Relaxed structures from a DFT study of gaseous SnH2(NMe2)2; name: bis(dimethylamido)dihydridotin

They can include metastable forms and fragments. An ion may have rearranged or come apart. Learned potentials proposed many of the starting structures.

The neutral form of SnH2(NMe2)2 (4 C, 14 H, 2 N and 1 Sn atoms, singlet), relaxed in ωB97X-D3(BJ):
21
pbc="F F F"
Sn 0.152 1.204 0.185
H -0.152 2.393 -1.009
H 0.693 1.879 1.662
C 2.928 0.083 -0.041
N 1.527 -0.181 -0.296
C 1.3 -0.967 -1.493
H 3.429 0.637 -0.863
H 3.048 0.671 0.884
H 3.483 -0.865 0.098
H 1.688 -0.482 -2.415
H 0.222 -1.147 -1.629
H 1.795 -1.953 -1.409
C -1.552 -1.016 1.194
N -1.535 0.117 0.288
C -2.819 0.776 0.169
H -0.555 -1.484 1.234
H -2.266 -1.783 0.84
H -1.847 -0.743 2.229
H -2.756 1.619 -0.538
H -3.204 1.169 1.134
H -3.58 0.074 -0.223

The cation of SnH2(NMe2)2 (4 C, 14 H, 2 N and 1 Sn atoms, charge +1, doublet), relaxed in ωB97X-D3(BJ):
21
pbc="F F F"
Sn 0.094 1.373 -0.494
H -0.72 1.705 -1.932
H 0.366 2.564 0.668
C 2.552 -0.113 0.364
N 1.472 -0.005 -0.611
C 1.641 -0.838 -1.797
H 3.527 0.143 -0.086
H 2.385 0.565 1.216
H 2.621 -1.142 0.76
H 2.586 -0.607 -2.319
H 0.815 -0.684 -2.508
H 1.657 -1.908 -1.524
C -1.341 -1.075 0.978
N -1.521 0.281 0.536
C -2.795 0.895 0.8
H -0.369 -1.458 0.64
H -2.163 -1.709 0.601
H -1.389 -1.105 2.083
H -2.806 1.943 0.473
H -3.024 0.839 1.88
H -3.59 0.336 0.271

The anion of SnH2(NMe2)2 (4 C, 14 H, 2 N and 1 Sn atoms, charge -1, doublet), relaxed in ωB97X-D3(BJ):
21
pbc="F F F"
Sn 0.212 1.471 -0.036
H -0.905 2.942 -0.225
H 0.741 1.78 1.622
C 2.885 -0.045 -0.025
N 1.484 -0.32 -0.204
C 1.255 -1.106 -1.39
H 3.366 0.459 -0.9
H 3.036 0.609 0.853
H 3.463 -0.98 0.153
H 1.656 -0.641 -2.324
H 0.172 -1.26 -1.533
H 1.734 -2.109 -1.31
C -1.373 -0.885 1.071
N -1.443 0.196 0.122
C -2.767 0.749 0.046
H -0.343 -1.269 1.125
H -2.044 -1.727 0.783
H -1.678 -0.579 2.103
H -2.799 1.59 -0.664
H -3.144 1.139 1.025
H -3.506 -0.012 -0.294
